Relaxed structures from a DFT study of the reaction RuO4 → RuO3* + O* at a full inhibitor layer of trimethoxy(phenyl)silane (bound by SiPh(OMe)3 → SiC8H11O2* + CH3O*; 1.1 per nm²), less one molecule per cell, on bare TiN(100)

They can include metastable forms and reference structures, such as a clean host or a free molecule. Learned potentials proposed many of the starting structures, and made any amorphous part.

A slab (C18H28N80O10RuSi2Ti80), relaxed in r2SCAN+rVV10 with the first 80 atoms held:
219
Lattice="13.3585 0 0 0 13.3585 0 0 0 25" pbc="T T F"
N 0 0 6
N 6.679 0 6
Ti 4.676 0.668 6
Ti 11.355 0.668 6
N 2.672 1.336 6
N 9.351 1.336 6
Ti 0.668 2.004 6
Ti 7.347 2.004 6
N 5.343 2.672 6
N 12.023 2.672 6
Ti 3.34 3.34 6
Ti 10.019 3.34 6
N 1.336 4.008 6
N 8.015 4.008 6
Ti 6.011 4.676 6
Ti 12.691 4.676 6
N 4.008 5.343 6
N 10.687 5.343 6
Ti 2.004 6.011 6
Ti 8.683 6.011 6
N 0 6.679 6
N 6.679 6.679 6
Ti 4.676 7.347 6
Ti 11.355 7.347 6
N 2.672 8.015 6
N 9.351 8.015 6
Ti 0.668 8.683 6
Ti 7.347 8.683 6
N 5.343 9.351 6
N 12.023 9.351 6
Ti 3.34 10.019 6
Ti 10.019 10.019 6
N 1.336 10.687 6
N 8.015 10.687 6
Ti 6.011 11.355 6
Ti 12.691 11.355 6
N 4.008 12.023 6
N 10.687 12.023 6
Ti 2.004 12.691 6
Ti 8.683 12.691 6
Ti 0 0 8.112
Ti 6.679 0 8.112
N 4.676 0.668 8.112
N 11.355 0.668 8.112
Ti 2.672 1.336 8.112
Ti 9.351 1.336 8.112
N 0.668 2.004 8.112
N 7.347 2.004 8.112
Ti 5.343 2.672 8.112
Ti 12.023 2.672 8.112
N 3.34 3.34 8.112
N 10.019 3.34 8.112
Ti 1.336 4.008 8.112
Ti 8.015 4.008 8.112
N 6.011 4.676 8.112
N 12.691 4.676 8.112
Ti 4.008 5.343 8.112
Ti 10.687 5.343 8.112
N 2.004 6.011 8.112
N 8.683 6.011 8.112
Ti 0 6.679 8.112
Ti 6.679 6.679 8.112
N 4.676 7.347 8.112
N 11.355 7.347 8.112
Ti 2.672 8.015 8.112
Ti 9.351 8.015 8.112
N 0.668 8.683 8.112
N 7.347 8.683 8.112
Ti 5.343 9.351 8.112
Ti 12.023 9.351 8.112
N 3.34 10.019 8.112
N 10.019 10.019 8.112
Ti 1.336 10.687 8.112
Ti 8.015 10.687 8.112
N 6.011 11.355 8.112
N 12.691 11.355 8.112
Ti 4.008 12.023 8.112
Ti 10.687 12.023 8.112
N 2.004 12.691 8.112
N 8.683 12.691 8.112
N 0.009 0.011 10.245
N 6.686 0.006 10.23
Ti 4.668 0.637 10.2
Ti 11.351 0.671 10.246
N 2.671 1.34 10.235
Ti 0.656 2.043 10.214
Ti 7.375 2.03 10.216
N 5.339 2.664 10.235
Ti 3.313 3.364 10.219
Ti 10.02 3.366 10.238
N 1.331 4.005 10.228
Ti 6.034 4.68 10.216
Ti 12.693 4.687 10.203
N 4.004 5.342 10.245
N 10.687 5.342 10.233
Ti 1.963 5.985 10.237
Ti 8.691 5.975 10.209
N 6.682 6.677 10.236
N 13.355 6.678 10.248
Ti 11.369 7.298 10.207
N 9.361 8.012 10.241
Ti 0.675 8.65 10.218
Ti 7.34 8.675 10.212
N 5.34 9.341 10.229
N 12.022 9.341 10.239
Ti 3.357 10.04 10.211
Ti 10.028 10.043 10.238
N 1.329 10.679 10.231
N 8.012 10.689 10.231
Ti 5.987 11.353 10.215
Ti 12.672 11.373 10.21
Ti 2.023 12.682 10.213
Ti 8.708 12.693 10.219
N 9.357 1.344 10.257
N 12.015 2.673 10.274
N 8.016 4.007 10.266
Ti 4.657 7.34 10.269
N 2.669 8.012 10.251
N 4.009 12.023 10.259
N 10.693 12.036 10.251
Ti 2.702 1.34 12.22
Ti 5.386 2.65 12.207
Ti 6.773 6.672 12.23
Ti 9.357 8.07 12.225
Ti 5.39 9.448 12.224
Ti 12.036 9.352 12.22
Ti 1.345 10.697 12.206
Ti 8.032 10.678 12.218
Ti 0.092 13.321 12.23
Ti 6.656 13.322 12.208
N 4.683 0.672 12.344
Ti 9.249 1.359 12.312
N 0.681 1.981 12.299
N 9.98 3.345 12.268
N 6.008 4.671 12.317
N 12.712 4.703 12.294
Ti 3.975 5.212 12.27
N 2.021 6.012 12.309
N 8.674 6.029 12.341
N 11.334 7.375 12.31
Ti 2.563 8.077 12.281
N 7.347 8.691 12.342
N 3.343 10.025 12.328
N 12.711 11.345 12.326
N 6.033 11.356 12.345
Ti 10.663 11.938 12.336
N 8.665 12.689 12.336
N 7.328 1.979 12.358
N 3.348 3.308 12.374
N 0.647 8.695 12.397
N 10.022 10.008 12.42
N 2.011 12.69 12.358
N 11.399 0.663 12.532
Ti 12.044 2.763 12.457
Ti 3.978 12.026 12.533
Ti 7.983 3.994 12.619
Ti 10.599 5.375 12.641
Ti 13.351 6.715 12.635
N 4.673 7.353 12.557
Ti 1.358 3.962 12.712
Si 4.426 7.198 14.241
Si 11.316 0.824 14.325
O 11.774 2.491 14.306
Ru 12.56 4.479 14.278
O 10.841 12.386 14.348
O 1.189 3.895 14.449
O 7.923 3.961 14.431
O 10.685 5.263 14.394
O 4.148 5.587 14.443
O 13.24 6.375 14.362
O 4.137 12.028 14.399
O 9.647 1.244 14.501
O 3.036 8.043 14.511
H 13.247 11.895 14.635
H 6.892 5.873 14.917
H 6.089 12.507 14.867
H 8.522 12.917 14.961
H 4.88 0.408 15.228
H 7.743 1.14 15.21
C 7.013 6.93 15.152
C 5.904 7.793 15.151
H 11.372 10.607 15.247
C 5.05 12.679 15.21
C 8.679 0.585 15.303
C 0.218 12.678 15.312
H 4.996 3.992 15.424
H 9.146 6.736 15.389
C 8.292 7.408 15.433
H 5.255 9.842 15.424
C 10.762 11.5 15.437
C 12.774 0.457 15.488
C 6.096 9.151 15.452
H 3.211 4.169 15.585
C 4.168 4.692 15.563
H 1.618 6.994 15.611
H 9.725 11.184 15.583
H 9.482 3.433 15.656
C 8.466 3.827 15.71
C 2.202 7.912 15.68
H 1.525 8.765 15.693
C 8.461 8.753 15.745
C 7.369 9.62 15.762
H 2.064 11.669 15.77
H 9.453 9.121 15.975
H 7.507 10.667 16.014
C 1.429 12.522 15.982
H 8.505 4.797 16.215
H 4.989 12.312 16.245
H 7.839 3.158 16.314
H 8.988 0.583 16.353
C 13.22 1.415 16.412
H 11.124 11.973 16.354
H 4.324 5.255 16.485
H 12.643 2.32 16.558
H 2.828 7.932 16.575
C 1.835 0.123 16.898
C 1.036 1.24 17.126
H 2.771 0.004 17.433
H 1.347 1.992 17.842

A slab (C9H14N80O7RuSiTi80), relaxed in r2SCAN+rVV10 with the first 80 atoms held:
192
Lattice="13.3585 0 0 0 13.3585 0 0 0 25" pbc="T T F"
N 0 0 6
N 6.679 0 6
Ti 4.676 0.668 6
Ti 11.355 0.668 6
N 2.672 1.336 6
N 9.351 1.336 6
Ti 0.668 2.004 6
Ti 7.347 2.004 6
N 5.343 2.672 6
N 12.023 2.672 6
Ti 3.34 3.34 6
Ti 10.019 3.34 6
N 1.336 4.008 6
N 8.015 4.008 6
Ti 6.011 4.676 6
Ti 12.691 4.676 6
N 4.008 5.343 6
N 10.687 5.343 6
Ti 2.004 6.011 6
Ti 8.683 6.011 6
N 0 6.679 6
N 6.679 6.679 6
Ti 4.676 7.347 6
Ti 11.355 7.347 6
N 2.672 8.015 6
N 9.351 8.015 6
Ti 0.668 8.683 6
Ti 7.347 8.683 6
N 5.343 9.351 6
N 12.023 9.351 6
Ti 3.34 10.019 6
Ti 10.019 10.019 6
N 1.336 10.687 6
N 8.015 10.687 6
Ti 6.011 11.355 6
Ti 12.691 11.355 6
N 4.008 12.023 6
N 10.687 12.023 6
Ti 2.004 12.691 6
Ti 8.683 12.691 6
Ti 0 0 8.112
Ti 6.679 0 8.112
N 4.676 0.668 8.112
N 11.355 0.668 8.112
Ti 2.672 1.336 8.112
Ti 9.351 1.336 8.112
N 0.668 2.004 8.112
N 7.347 2.004 8.112
Ti 5.343 2.672 8.112
Ti 12.023 2.672 8.112
N 3.34 3.34 8.112
N 10.019 3.34 8.112
Ti 1.336 4.008 8.112
Ti 8.015 4.008 8.112
N 6.011 4.676 8.112
N 12.691 4.676 8.112
Ti 4.008 5.343 8.112
Ti 10.687 5.343 8.112
N 2.004 6.011 8.112
N 8.683 6.011 8.112
Ti 0 6.679 8.112
Ti 6.679 6.679 8.112
N 4.676 7.347 8.112
N 11.355 7.347 8.112
Ti 2.672 8.015 8.112
Ti 9.351 8.015 8.112
N 0.668 8.683 8.112
N 7.347 8.683 8.112
Ti 5.343 9.351 8.112
Ti 12.023 9.351 8.112
N 3.34 10.019 8.112
N 10.019 10.019 8.112
Ti 1.336 10.687 8.112
Ti 8.015 10.687 8.112
N 6.011 11.355 8.112
N 12.691 11.355 8.112
Ti 4.008 12.023 8.112
Ti 10.687 12.023 8.112
N 2.004 12.691 8.112
N 8.683 12.691 8.112
N 6.681 0.001 10.236
Ti 4.675 0.668 10.212
N 2.679 1.341 10.23
Ti 0.672 2.003 10.212
Ti 7.366 2.019 10.222
N 5.347 2.674 10.232
N 12.02 2.685 10.246
Ti 3.344 3.344 10.218
Ti 9.999 3.361 10.234
N 1.331 4.016 10.238
Ti 6.047 4.669 10.204
Ti 12.665 4.722 10.215
N 4.008 5.345 10.243
N 10.687 5.346 10.239
Ti 1.972 6.026 10.211
Ti 8.725 6.014 10.238
N 6.689 6.676 10.242
N 13.354 6.68 10.236
Ti 4.674 7.348 10.218
N 2.66 8.018 10.24
N 9.351 8.008 10.237
Ti 0.617 8.652 10.21
Ti 7.378 8.669 10.212
N 5.352 9.345 10.237
N 12.022 9.344 10.234
Ti 3.342 10.014 10.213
Ti 10.047 9.977 10.212
N 1.332 10.676 10.243
N 8.023 10.682 10.241
Ti 6.004 11.349 10.214
Ti 12.669 11.334 10.227
N 4.005 12.022 10.232
N 10.684 12.009 10.245
Ti 2 12.703 10.225
Ti 8.7 12.696 10.238
N 13.352 13.352 10.24
Ti 11.352 0.669 10.279
N 9.355 1.344 10.254
N 8.017 4.018 10.266
Ti 11.352 7.35 10.308
Ti 2.685 1.353 12.23
Ti 5.348 2.668 12.222
Ti 12.096 2.736 12.233
Ti 1.366 3.989 12.227
Ti 4.007 5.34 12.222
Ti 6.655 6.683 12.221
Ti 2.69 8.021 12.225
Ti 5.332 9.359 12.227
Ti 1.357 10.677 12.221
Ti 7.979 10.698 12.22
Ti 4.001 12.025 12.226
Ti 6.655 13.331 12.222
Ti 0.116 13.351 12.237
Ti 9.217 1.386 12.293
N 0.686 2.007 12.333
N 10.02 3.342 12.33
N 5.985 4.693 12.326
N 12.714 4.656 12.314
N 8.649 6.015 12.318
N 11.348 7.347 12.312
N 0.709 8.693 12.314
N 10.002 10.033 12.334
N 12.717 11.351 12.332
Ti 10.655 11.91 12.274
N 4.677 0.666 12.384
N 7.314 1.999 12.365
N 3.35 3.345 12.385
N 2.028 6.007 12.352
N 4.673 7.347 12.384
N 7.329 8.688 12.364
N 3.341 10.015 12.382
N 6.001 11.351 12.386
N 2.021 12.686 12.392
N 8.663 12.68 12.368
N 11.362 0.667 12.562
Ti 7.976 4.035 12.571
Ti 10.658 5.3 12.669
Ti 0.053 6.653 12.687
Ti 9.289 8.05 12.694
Ti 12.083 9.369 12.695
Si 11.109 0.542 14.25
Ru 11.442 7.345 14.297
O 7.867 4.122 14.385
O 10.764 5.406 14.414
O 0.001 6.664 14.443
O 9.486 8.013 14.424
O 12.067 9.29 14.442
O 9.652 1.274 14.511
O 10.921 12.276 14.486
H 11.614 3.347 14.97
C 12.512 1.357 15.117
C 12.522 2.764 15.135
H 6.595 5.535 15.175
H 8.336 5.966 15.175
C 7.621 5.147 15.302
H 10.23 10.533 15.301
H 0.367 12.94 15.349
C 0.355 0.669 15.353
C 0.348 3.469 15.364
H 0.324 4.557 15.355
H 9.104 11.931 15.432
C 10.144 11.601 15.496
C 1.534 1.373 15.585
H 8.063 1.891 15.647
C 1.531 2.768 15.581
C 9.144 1.823 15.739
H 2.455 0.832 15.775
H 2.455 3.309 15.754
H 9.542 2.826 15.888
H 7.701 4.762 16.326
H 10.552 11.831 16.482
H 9.421 1.17 16.569

A slab (C9H14N80O7RuSiTi80), relaxed in r2SCAN+rVV10 with the first 80 atoms held:
192
Lattice="13.3585 0 0 0 13.3585 0 0 0 25" pbc="T T F"
N 0 0 6
N 6.679 0 6
Ti 4.676 0.668 6
Ti 11.355 0.668 6
N 2.672 1.336 6
N 9.351 1.336 6
Ti 0.668 2.004 6
Ti 7.347 2.004 6
N 5.343 2.672 6
N 12.023 2.672 6
Ti 3.34 3.34 6
Ti 10.019 3.34 6
N 1.336 4.008 6
N 8.015 4.008 6
Ti 6.011 4.676 6
Ti 12.691 4.676 6
N 4.008 5.343 6
N 10.687 5.343 6
Ti 2.004 6.011 6
Ti 8.683 6.011 6
N 0 6.679 6
N 6.679 6.679 6
Ti 4.676 7.347 6
Ti 11.355 7.347 6
N 2.672 8.015 6
N 9.351 8.015 6
Ti 0.668 8.683 6
Ti 7.347 8.683 6
N 5.343 9.351 6
N 12.023 9.351 6
Ti 3.34 10.019 6
Ti 10.019 10.019 6
N 1.336 10.687 6
N 8.015 10.687 6
Ti 6.011 11.355 6
Ti 12.691 11.355 6
N 4.008 12.023 6
N 10.687 12.023 6
Ti 2.004 12.691 6
Ti 8.683 12.691 6
Ti 0 0 8.112
Ti 6.679 0 8.112
N 4.676 0.668 8.112
N 11.355 0.668 8.112
Ti 2.672 1.336 8.112
Ti 9.351 1.336 8.112
N 0.668 2.004 8.112
N 7.347 2.004 8.112
Ti 5.343 2.672 8.112
Ti 12.023 2.672 8.112
N 3.34 3.34 8.112
N 10.019 3.34 8.112
Ti 1.336 4.008 8.112
Ti 8.015 4.008 8.112
N 6.011 4.676 8.112
N 12.691 4.676 8.112
Ti 4.008 5.343 8.112
Ti 10.687 5.343 8.112
N 2.004 6.011 8.112
N 8.683 6.011 8.112
Ti 0 6.679 8.112
Ti 6.679 6.679 8.112
N 4.676 7.347 8.112
N 11.355 7.347 8.112
Ti 2.672 8.015 8.112
Ti 9.351 8.015 8.112
N 0.668 8.683 8.112
N 7.347 8.683 8.112
Ti 5.343 9.351 8.112
Ti 12.023 9.351 8.112
N 3.34 10.019 8.112
N 10.019 10.019 8.112
Ti 1.336 10.687 8.112
Ti 8.015 10.687 8.112
N 6.011 11.355 8.112
N 12.691 11.355 8.112
Ti 4.008 12.023 8.112
Ti 10.687 12.023 8.112
N 2.004 12.691 8.112
N 8.683 12.691 8.112
N 6.681 0.001 10.236
Ti 4.675 0.668 10.212
N 2.679 1.34 10.23
Ti 0.671 2.003 10.212
Ti 7.366 2.019 10.222
N 5.347 2.674 10.232
N 12.019 2.685 10.246
Ti 3.343 3.343 10.219
Ti 9.998 3.361 10.234
N 1.33 4.016 10.238
Ti 6.047 4.669 10.204
Ti 12.665 4.722 10.215
N 4.008 5.345 10.243
N 10.687 5.346 10.239
Ti 1.972 6.025 10.211
Ti 8.724 6.014 10.237
N 6.689 6.676 10.243
N 13.354 6.68 10.237
Ti 4.674 7.348 10.218
N 2.66 8.018 10.24
N 9.351 8.007 10.237
Ti 0.616 8.652 10.21
Ti 7.379 8.669 10.213
N 5.352 9.346 10.238
N 12.022 9.344 10.234
Ti 3.341 10.013 10.213
Ti 10.047 9.977 10.211
N 1.332 10.676 10.243
N 8.022 10.682 10.241
Ti 6.004 11.349 10.214
Ti 12.668 11.333 10.228
N 4.005 12.021 10.233
N 10.683 12.008 10.245
Ti 1.999 12.703 10.226
Ti 8.7 12.696 10.238
N 13.351 13.352 10.24
Ti 11.352 0.668 10.28
N 9.355 1.344 10.253
N 8.017 4.018 10.266
Ti 11.352 7.35 10.307
Ti 2.684 1.353 12.23
Ti 5.348 2.667 12.222
Ti 12.096 2.736 12.232
Ti 1.367 3.989 12.228
Ti 4.007 5.34 12.221
Ti 6.656 6.684 12.222
Ti 2.69 8.02 12.225
Ti 5.332 9.358 12.227
Ti 1.357 10.677 12.221
Ti 7.978 10.697 12.22
Ti 4 12.025 12.226
Ti 0.115 13.35 12.238
Ti 6.655 13.331 12.222
Ti 9.217 1.386 12.291
N 0.685 2.007 12.332
N 10.02 3.342 12.331
N 5.985 4.692 12.324
N 12.714 4.655 12.314
N 8.65 6.015 12.317
N 11.348 7.347 12.312
N 0.708 8.693 12.314
N 10.002 10.033 12.334
N 12.717 11.351 12.333
Ti 10.654 11.91 12.275
N 4.677 0.666 12.384
N 7.314 1.999 12.365
N 3.35 3.345 12.385
N 2.028 6.007 12.352
N 4.674 7.347 12.384
N 7.329 8.688 12.363
N 3.34 10.014 12.382
N 6.001 11.351 12.386
N 2.021 12.685 12.392
N 8.663 12.68 12.368
N 11.362 0.668 12.561
Ti 7.977 4.035 12.567
Ti 10.658 5.3 12.671
Ti 0.054 6.652 12.687
Ti 9.291 8.049 12.694
Ti 12.083 9.371 12.695
Si 11.108 0.543 14.249
Ru 11.435 7.343 14.298
O 7.863 4.132 14.383
O 10.762 5.404 14.416
O 13.355 6.663 14.442
O 9.481 8.012 14.426
O 12.061 9.288 14.441
O 9.655 1.281 14.508
O 10.921 12.277 14.487
H 11.618 3.344 14.985
C 12.514 1.353 15.116
C 12.526 2.76 15.143
H 6.599 5.587 15.109
H 8.349 5.969 15.18
C 0.357 0.662 15.341
C 7.607 5.17 15.282
H 10.231 10.537 15.307
H 0.368 12.933 15.331
C 0.353 3.462 15.37
H 0.33 4.55 15.365
H 9.107 11.936 15.442
C 10.148 11.605 15.501
C 1.539 1.363 15.572
C 1.537 2.758 15.575
H 8.055 1.828 15.666
C 9.14 1.828 15.735
H 2.463 3.297 15.744
H 2.46 0.82 15.752
H 9.483 2.855 15.847
H 7.632 4.791 16.311
H 10.561 11.835 16.484
H 9.469 1.214 16.575

A slab (C9H14N80O7RuSiTi80), relaxed in r2SCAN+rVV10 with the first 80 atoms held:
192
Lattice="13.3585 0 0 0 13.3585 0 0 0 25" pbc="T T F"
N 0 0 6
N 6.679 0 6
Ti 4.676 0.668 6
Ti 11.355 0.668 6
N 2.672 1.336 6
N 9.351 1.336 6
Ti 0.668 2.004 6
Ti 7.347 2.004 6
N 5.343 2.672 6
N 12.023 2.672 6
Ti 3.34 3.34 6
Ti 10.019 3.34 6
N 1.336 4.008 6
N 8.015 4.008 6
Ti 6.011 4.676 6
Ti 12.691 4.676 6
N 4.008 5.343 6
N 10.687 5.343 6
Ti 2.004 6.011 6
Ti 8.683 6.011 6
N 0 6.679 6
N 6.679 6.679 6
Ti 4.676 7.347 6
Ti 11.355 7.347 6
N 2.672 8.015 6
N 9.351 8.015 6
Ti 0.668 8.683 6
Ti 7.347 8.683 6
N 5.343 9.351 6
N 12.023 9.351 6
Ti 3.34 10.019 6
Ti 10.019 10.019 6
N 1.336 10.687 6
N 8.015 10.687 6
Ti 6.011 11.355 6
Ti 12.691 11.355 6
N 4.008 12.023 6
N 10.687 12.023 6
Ti 2.004 12.691 6
Ti 8.683 12.691 6
Ti 0 0 8.112
Ti 6.679 0 8.112
N 4.676 0.668 8.112
N 11.355 0.668 8.112
Ti 2.672 1.336 8.112
Ti 9.351 1.336 8.112
N 0.668 2.004 8.112
N 7.347 2.004 8.112
Ti 5.343 2.672 8.112
Ti 12.023 2.672 8.112
N 3.34 3.34 8.112
N 10.019 3.34 8.112
Ti 1.336 4.008 8.112
Ti 8.015 4.008 8.112
N 6.011 4.676 8.112
N 12.691 4.676 8.112
Ti 4.008 5.343 8.112
Ti 10.687 5.343 8.112
N 2.004 6.011 8.112
N 8.683 6.011 8.112
Ti 0 6.679 8.112
Ti 6.679 6.679 8.112
N 4.676 7.347 8.112
N 11.355 7.347 8.112
Ti 2.672 8.015 8.112
Ti 9.351 8.015 8.112
N 0.668 8.683 8.112
N 7.347 8.683 8.112
Ti 5.343 9.351 8.112
Ti 12.023 9.351 8.112
N 3.34 10.019 8.112
N 10.019 10.019 8.112
Ti 1.336 10.687 8.112
Ti 8.015 10.687 8.112
N 6.011 11.355 8.112
N 12.691 11.355 8.112
Ti 4.008 12.023 8.112
Ti 10.687 12.023 8.112
N 2.004 12.691 8.112
N 8.683 12.691 8.112
N 6.68 0.001 10.235
Ti 4.674 0.668 10.212
N 2.678 1.341 10.231
N 9.355 1.344 10.245
Ti 0.671 2.004 10.214
Ti 7.365 2.02 10.221
N 5.346 2.674 10.232
N 12.02 2.685 10.247
Ti 3.343 3.344 10.219
Ti 9.999 3.361 10.232
N 1.33 4.016 10.239
Ti 6.047 4.668 10.206
Ti 12.666 4.721 10.216
N 4.009 5.345 10.243
N 10.687 5.346 10.239
Ti 1.972 6.025 10.211
Ti 8.724 6.013 10.238
N 6.69 6.676 10.244
N 13.354 6.68 10.236
Ti 4.675 7.347 10.219
N 2.661 8.017 10.24
N 9.351 8.007 10.237
Ti 0.617 8.652 10.209
Ti 7.379 8.668 10.213
N 5.352 9.345 10.238
N 12.022 9.344 10.236
Ti 3.341 10.014 10.214
Ti 10.046 9.978 10.212
N 1.332 10.677 10.242
N 8.022 10.682 10.24
Ti 6.003 11.348 10.214
Ti 12.667 11.332 10.228
N 4.005 12.022 10.233
N 10.683 12.008 10.249
Ti 1.999 12.703 10.225
Ti 8.699 12.696 10.236
N 13.351 13.352 10.242
Ti 11.351 0.668 10.275
N 8.017 4.018 10.265
Ti 11.352 7.352 10.297
Ti 2.683 1.353 12.23
Ti 5.348 2.668 12.222
Ti 12.095 2.735 12.236
Ti 1.366 3.99 12.228
Ti 4.007 5.34 12.223
Ti 6.658 6.681 12.225
Ti 2.691 8.02 12.224
Ti 5.332 9.358 12.227
Ti 1.356 10.678 12.221
Ti 7.976 10.699 12.219
Ti 4 12.025 12.227
Ti 6.653 13.332 12.22
Ti 0.112 13.35 12.238
Ti 9.221 1.383 12.281
N 0.684 2.007 12.337
N 10.022 3.345 12.322
N 5.987 4.691 12.33
N 12.715 4.655 12.314
N 8.65 6.014 12.321
N 11.344 7.341 12.309
N 0.71 8.693 12.307
N 10.002 10.034 12.332
N 12.715 11.354 12.333
Ti 10.652 11.908 12.279
N 4.676 0.667 12.385
N 7.316 1.998 12.365
N 3.35 3.345 12.385
N 2.029 6.006 12.351
N 4.674 7.346 12.384
N 7.329 8.687 12.365
N 3.34 10.014 12.382
N 6 11.351 12.386
N 2.018 12.686 12.393
N 8.66 12.681 12.367
N 11.359 0.667 12.572
Ti 7.98 4.029 12.571
Ti 10.655 5.295 12.663
Ti 0.053 6.655 12.682
Ti 9.292 8.052 12.694
Ti 12.083 9.361 12.691
Si 11.086 0.551 14.259
Ru 11.466 7.387 14.294
O 7.889 4.103 14.396
O 10.776 5.45 14.399
O 0.015 6.691 14.44
O 9.502 8.034 14.423
O 12.109 9.316 14.444
O 9.641 1.334 14.464
O 10.881 12.296 14.5
H 11.507 3.338 15.037
C 12.468 1.383 15.138
H 6.654 5.598 15.099
C 12.437 2.789 15.179
H 8.412 5.936 15.179
C 0.333 0.724 15.349
C 7.65 5.158 15.285
H 0.377 12.996 15.328
H 8.009 2.066 15.432
C 0.247 3.522 15.396
H 0.199 4.608 15.392
H 9.941 10.683 15.361
H 8.177 0.277 15.483
C 8.702 1.234 15.542
C 1.494 1.456 15.578
C 1.453 2.851 15.588
H 2.433 0.938 15.75
C 10.568 11.517 15.674
H 2.364 3.415 15.753
H 11.49 11.111 16.081
H 7.659 4.788 16.317
H 10.053 12.14 16.407
H 9.226 1.313 16.497

A slab (C9H14N80O7RuSiTi80), relaxed in r2SCAN+rVV10 with the first 80 atoms held:
192
Lattice="13.3585 0 0 0 13.3585 0 0 0 25" pbc="T T F"
N 0 0 6
N 6.679 0 6
Ti 4.676 0.668 6
Ti 11.355 0.668 6
N 2.672 1.336 6
N 9.351 1.336 6
Ti 0.668 2.004 6
Ti 7.347 2.004 6
N 5.343 2.672 6
N 12.023 2.672 6
Ti 3.34 3.34 6
Ti 10.019 3.34 6
N 1.336 4.008 6
N 8.015 4.008 6
Ti 6.011 4.676 6
Ti 12.691 4.676 6
N 4.008 5.343 6
N 10.687 5.343 6
Ti 2.004 6.011 6
Ti 8.683 6.011 6
N 0 6.679 6
N 6.679 6.679 6
Ti 4.676 7.347 6
Ti 11.355 7.347 6
N 2.672 8.015 6
N 9.351 8.015 6
Ti 0.668 8.683 6
Ti 7.347 8.683 6
N 5.343 9.351 6
N 12.023 9.351 6
Ti 3.34 10.019 6
Ti 10.019 10.019 6
N 1.336 10.687 6
N 8.015 10.687 6
Ti 6.011 11.355 6
Ti 12.691 11.355 6
N 4.008 12.023 6
N 10.687 12.023 6
Ti 2.004 12.691 6
Ti 8.683 12.691 6
Ti 0 0 8.112
Ti 6.679 0 8.112
N 4.676 0.668 8.112
N 11.355 0.668 8.112
Ti 2.672 1.336 8.112
Ti 9.351 1.336 8.112
N 0.668 2.004 8.112
N 7.347 2.004 8.112
Ti 5.343 2.672 8.112
Ti 12.023 2.672 8.112
N 3.34 3.34 8.112
N 10.019 3.34 8.112
Ti 1.336 4.008 8.112
Ti 8.015 4.008 8.112
N 6.011 4.676 8.112
N 12.691 4.676 8.112
Ti 4.008 5.343 8.112
Ti 10.687 5.343 8.112
N 2.004 6.011 8.112
N 8.683 6.011 8.112
Ti 0 6.679 8.112
Ti 6.679 6.679 8.112
N 4.676 7.347 8.112
N 11.355 7.347 8.112
Ti 2.672 8.015 8.112
Ti 9.351 8.015 8.112
N 0.668 8.683 8.112
N 7.347 8.683 8.112
Ti 5.343 9.351 8.112
Ti 12.023 9.351 8.112
N 3.34 10.019 8.112
N 10.019 10.019 8.112
Ti 1.336 10.687 8.112
Ti 8.015 10.687 8.112
N 6.011 11.355 8.112
N 12.691 11.355 8.112
Ti 4.008 12.023 8.112
Ti 10.687 12.023 8.112
N 2.004 12.691 8.112
N 8.683 12.691 8.112
N 6.679 0.001 10.236
Ti 4.707 0.612 10.215
N 2.688 1.332 10.24
Ti 0.662 1.999 10.211
Ti 7.354 2.002 10.232
N 5.338 2.662 10.244
N 12.009 2.669 10.239
Ti 3.338 3.34 10.223
Ti 9.985 3.347 10.221
N 1.339 4.006 10.23
Ti 6.036 4.669 10.208
Ti 12.692 4.666 10.229
N 4.018 5.349 10.241
N 10.684 5.348 10.233
Ti 2.003 6.005 10.215
Ti 8.668 5.985 10.21
N 0.001 6.678 10.233
N 6.681 6.691 10.241
Ti 11.359 7.35 10.209
Ti 4.682 7.371 10.217
N 2.676 8.023 10.24
N 9.339 8.014 10.243
Ti 0.674 8.681 10.214
Ti 7.319 8.737 10.219
N 5.347 9.353 10.237
N 12.018 9.35 10.234
Ti 3.402 10.042 10.213
Ti 9.997 10.044 10.226
N 1.348 10.683 10.239
N 8.012 10.689 10.237
Ti 12.677 11.362 10.223
N 4.014 12.021 10.236
N 10.675 12.028 10.246
Ti 2.025 12.685 10.218
N 0.005 13.354 10.237
Ti 11.348 0.664 10.282
N 9.345 1.33 10.26
N 8.007 4.005 10.266
Ti 6.012 11.353 10.29
Ti 8.64 12.676 10.257
Ti 2.675 1.369 12.231
Ti 5.348 2.687 12.226
Ti 12.085 2.768 12.231
Ti 1.355 4.007 12.229
Ti 3.993 5.334 12.224
Ti 10.672 5.359 12.219
Ti 6.686 6.667 12.221
Ti 13.356 6.668 12.229
Ti 2.651 8.007 12.224
Ti 9.365 8.022 12.219
Ti 12.058 9.318 12.221
Ti 1.323 10.664 12.216
Ti 0.095 13.35 12.238
N 4.657 0.697 12.309
Ti 9.24 1.419 12.292
N 0.677 2.01 12.335
N 10.028 3.362 12.331
N 5.993 4.689 12.344
N 8.685 6.034 12.34
N 7.356 8.652 12.321
N 3.309 9.994 12.311
N 6.004 11.344 12.313
Ti 10.686 11.884 12.283
N 8.692 12.704 12.31
N 7.324 2.02 12.362
N 3.345 3.343 12.388
N 12.695 4.688 12.395
N 2.01 6.012 12.387
N 4.668 7.332 12.358
N 11.357 7.344 12.384
N 0.675 8.672 12.384
N 10.021 9.99 12.377
N 12.708 11.336 12.364
N 2.006 12.686 12.351
N 11.36 0.676 12.559
Ti 8 4.054 12.569
Ti 6.655 0.019 12.704
Ti 5.315 9.285 12.693
Ti 8.027 10.667 12.701
Ti 3.943 12.035 12.676
Si 11.14 0.525 14.248
Ru 5.983 11.393 14.303
O 8.097 4.132 14.408
O 5.352 9.44 14.423
O 7.93 10.738 14.446
O 4.037 12.018 14.428
O 9.769 1.388 14.533
O 10.86 12.276 14.461
O 6.607 13.33 14.453
H 0.258 12.522 15.025
C 12.658 1.101 15.123
H 10.034 4.206 15.099
H 9.151 5.757 15.112
C 0.403 0.232 15.174
H 12.04 3.163 15.327
C 9.047 4.671 15.265
H 2.537 0.025 15.412
C 1.694 0.712 15.408
C 12.878 2.469 15.351
H 11.486 10.647 15.547
H 8.133 1.971 15.614
C 1.887 2.076 15.606
C 0.801 2.951 15.595
C 10.75 11.45 15.63
C 8.957 1.273 15.726
H 9.739 11.043 15.658
H 8.559 0.263 15.802
H 2.888 2.456 15.781
H 0.954 4.01 15.775
H 8.767 4.503 16.311
H 10.964 12.041 16.523
H 9.568 1.538 16.593
